Relaxed surfaces of YSc7Au8S16 (Pm)

Miller indices refer to the conventional cell with roughly a = 12.4 Å, b = 7.7 Å, c = 7.0 Å, beta = 90.1°. A slab's termination, or an adsorbate's site, needn't be the most stable one. Unless it was free, the lattice is the bulk crystal's, which may come from another functional.

A (100) slab (8 Au, 16 S, 7 Sc and 1 Y atoms), relaxed in r2SCAN with the first 13 atoms held:
32
Lattice="7.0992 0 0 0 7.7302 0 0 0 26.4787" pbc="T T F"
S 5.252 0 10.853
Sc 3.652 1.952 11.541
Sc 3.652 5.779 11.541
Au 0.107 0 12.121
Au 0.137 3.865 12.069
S 2.344 0 12.681
S 2.357 3.865 12.711
S 4.708 1.935 13.925
S 4.708 5.795 13.925
Au 6.94 1.945 14.512
Au 6.94 5.785 14.512
Sc 3.424 0 15.091
Sc 3.428 3.865 15.105
S 6.209 2.036 7.569
S 6.209 5.695 7.569
Au 4.064 2.047 8.464
Au 4.064 5.683 8.464
Y 0.094 0 8.977
Sc 0.033 3.865 8.987
S 1.988 2.017 9.521
S 1.988 5.713 9.521
S 5.314 3.865 10.835
S 1.773 1.933 15.746
S 1.773 5.798 15.746
S 5.18 0 17.064
S 5.184 3.865 17.076
Sc 7.051 1.932 17.544
Sc 7.051 5.798 17.544
Au 3.094 0 18.092
Au 3.096 3.865 18.099
S 0.9 0 18.86
S 0.9 3.865 18.86

A (100) slab (8 Au, 16 S, 7 Sc and 1 Y atoms), relaxed in r2SCAN with the first 12 atoms held:
32
Lattice="7.0992 0 0 0 7.7302 0 0 0 26.4437" pbc="T T F"
Sc 7.067 1.937 11.362
Sc 7.067 5.793 11.362
Au 3.484 0 11.924
Au 3.472 3.865 11.936
S 1.253 0 12.507
S 1.243 3.865 12.554
S 5.947 2.001 13.732
S 5.947 5.729 13.732
Au 3.738 1.979 14.387
Au 3.738 5.751 14.387
Y 0.15 0 15.041
Sc 0.126 3.865 14.952
S 4.53 1.929 7.59
S 4.53 5.802 7.59
Au 6.726 1.933 8.353
Au 6.726 5.798 8.353
Sc 3.586 0 8.912
Sc 3.583 3.865 8.902
S 1.712 1.938 9.382
S 1.712 5.792 9.382
S 5.424 0 10.707
S 5.405 3.865 10.693
S 1.851 2.035 15.683
S 1.851 5.695 15.683
S 5.491 3.865 16.978
S 5.388 0 17.119
Sc 3.591 1.951 17.524
Sc 3.591 5.779 17.524
Au 0.465 3.865 18.039
Au 0.392 0 18.113
S 2.593 0 18.8
S 2.649 3.865 18.863
